Relaxed structures: I-4 InPS4(100) on P42/mnm TiO2(100)

1 cell of InPS4(100) on 4 of TiO2(100), with [010] along [001]; the film is strained by +4.9% and +1.3% in the plane and −1.8% along its normal. The learned potential PET-MAD placed the film on the substrate, for up to three pairs of terminations. DFT then relaxed up to 6 Å on each side of the interface, with the rest of the substrate held and the rest of the film rigid, and the same atoms of each slab alone.

The strained slab of I-4 InPS4(100) alone (7 In, 7 P and 28 S atoms), relaxed in r2SCAN+rVV10:
42
Lattice="5.9148 0 0 0 9.175 0 0 0 33.6" pbc="T T F"
S 0.391 7.246 7.284
S 3.11 5.344 7.538
P 1.592 6.153 8.533
In 4.523 7.109 9.015
S 0.175 4.853 9.415
S 3.077 2.361 9.905
S 5.525 0.147 10.112
S 2.328 7.301 10.083
P 4.248 1.27 11.213
In 1.326 3.51 11.265
S 2.912 0.287 12.431
S 5.357 2.455 12.502
S 0.137 7.003 12.739
S 2.625 4.805 12.972
P 1.284 5.907 14.056
In 4.239 8.116 14.059
S 5.86 4.805 15.141
S 2.413 7.008 15.371
S 3.112 2.423 15.512
S 5.582 0.217 15.74
P 4.242 1.32 16.823
In 1.282 3.528 16.826
S 2.902 0.218 17.908
S 5.371 2.42 18.139
S 0.154 7.01 18.279
S 2.625 4.805 18.507
P 1.284 5.907 19.591
In 4.239 8.116 19.594
S 5.86 4.805 20.676
S 2.413 7.008 20.906
S 3.112 2.423 21.047
S 5.583 0.291 21.193
In 1.263 3.481 22.33
P 4.234 1.284 22.369
S 2.961 0.157 23.465
S 0.277 7.341 23.561
S 5.362 2.412 23.676
S 2.408 4.858 24.171
In 3.975 7.118 24.574
P 1.011 6.144 25.073
S 5.417 5.306 26.044
S 2.218 7.225 26.329
